Relaxed crystal structures

CrTi2F9 (C2), relaxed in r2SCAN+U+rVV10:
{"group": "C2", "cell": {"a": 9.537, "b": 5.493, "c": 6.743, "beta": 90.37}, "sites": [["Cr", "2a", 0, 0, 0], ["Ti", "4c", 0.1667, 0.5026, 0.3289], ["F", "2b", 0, 0.5093, 0.5], ["F", "4c", 0.0834, 0.2407, 0.1624], ["F", "4c", 0.0844, 0.7489, 0.1606], ["F", "4c", 0.1608, 0.9969, 0.8367], ["F", "4c", 0.2499, 0.7695, 0.4969]]}

CrTiF5 (C2/c), relaxed in r2SCAN+U+rVV10:
{"group": "C2/c", "cell": {"a": 7.94, "b": 7.493, "c": 7.642, "beta": 124.62}, "sites": [["Ti", "4a", 0, 0, 0], ["Cr", "4b", 0, 0.5, 0], ["F", "4e", 0, 0.0738, 0.25], ["F", "8f", 0.3047, 0.9714, 0.1887], ["F", "8f", 0.033, 0.2469, 0.9593]]}

Na2CrF4 (P21/c), relaxed in r2SCAN+U+rVV10:
{"group": "P2_1/c", "cell": {"a": 3.338, "b": 9.279, "c": 5.609, "beta": 92.45}, "sites": [["Cr", "2a", 0, 0, 0], ["Na", "4e", 0.4886, 0.3176, 0.0788], ["F", "4e", 0.432, 0.0488, 0.242], ["F", "4e", -0.0068, 0.1971, 0.8672]]}

ScCrF5 (C2/c), relaxed in r2SCAN+U+rVV10:
{"group": "C2/c", "cell": {"a": 8.118, "b": 7.642, "c": 7.808, "beta": 125.4}, "sites": [["Sc", "4a", 0, 0, 0], ["Cr", "4b", 0, 0.5, 0], ["F", "4e", 0, 0.0629, 0.25], ["F", "8f", 0.3036, 0.9729, 0.1915], ["F", "8f", 0.03, 0.2533, 0.9626]]}

LuCrF5 (C2/c), relaxed in r2SCAN+U+rVV10:
{"group": "C2/c", "cell": {"a": 8.494, "b": 7.836, "c": 8.212, "beta": 126.52}, "sites": [["Lu", "4a", 0, 0, 0], ["Cr", "4b", 0, 0.5, 0], ["F", "4e", 0, 0.0673, 0.25], ["F", "8f", 0.3102, 0.9709, 0.2043], ["F", "8f", 0.032, 0.2614, 0.9618]]}

LuF3 (R-3c), relaxed in r2SCAN+U+rVV10:
{"group": "R-3c", "cell": {"a": 5.415, "c": 15.207}, "sites": [["Lu", "6b", 0, 0, 0], ["F", "18e", 0.6293, 0, 0.25]]}

SrCrF4 (I4/mcm), relaxed in r2SCAN+U+rVV10:
{"group": "I4/mcm", "cell": {"a": 5.654, "c": 10.846}, "sites": [["Sr", "4a", 0, 0, 0.25], ["Cr", "4d", 0, 0.5, 0], ["F", "16l", 0.177, 0.677, 0.1259]]}

BeCrF4 (C2/c), relaxed in r2SCAN+U+rVV10:
{"group": "C2/c", "cell": {"a": 7.938, "b": 4.898, "c": 7.796, "beta": 86.4}, "sites": [["Cr", "4c", 0.25, 0.25, 0], ["Be", "4e", 0, 0.5761, 0.25], ["F", "8f", 0.1598, 0.3969, 0.2212], ["F", "8f", 0.9767, 0.7523, 0.0891]]}

Be2CrF6 (P21/c), relaxed in r2SCAN+U+rVV10:
{"group": "P2_1/c", "cell": {"a": 4.876, "b": 4.585, "c": 10.194, "beta": 103.31}, "sites": [["Cr", "2a", 0, 0, 0], ["Be", "4e", 0.5489, 0.1769, 0.1705], ["F", "4e", 0.3197, 0.2742, 0.0479], ["F", "4e", 0.8435, 0.1688, 0.1436], ["F", "4e", 0.4491, 0.8635, 0.2023]]}

InCrF5 (C2/c), relaxed in r2SCAN+U+rVV10:
{"group": "C2/c", "cell": {"a": 8.196, "b": 7.618, "c": 7.897, "beta": 125.45}, "sites": [["In", "4a", 0, 0, 0], ["Cr", "4b", 0, 0.5, 0], ["F", "4e", 0, 0.0832, 0.25], ["F", "8f", 0.3082, 0.965, 0.1955], ["F", "8f", 0.0392, 0.2573, 0.9539]]}

InF3 (R-3c), relaxed in r2SCAN+U+rVV10:
{"group": "R-3c", "cell": {"a": 5.126, "c": 14.721}, "sites": [["In", "6b", 0, 0, 0], ["F", "18e", 0.6523, 0, 0.25]]}

BeCrF4 (C2/c), relaxed in r2SCANh:
{"group": "C2/c", "cell": {"a": 8.027, "b": 5.243, "c": 7.771, "beta": 85.04}, "sites": [["Cr", "4c", 0.25, 0.25, 0], ["Be", "4e", 0, 0.5852, 0.25], ["F", "8f", 0.1581, 0.4194, 0.2111], ["F", "8f", 0.9701, 0.749, 0.0909]]}
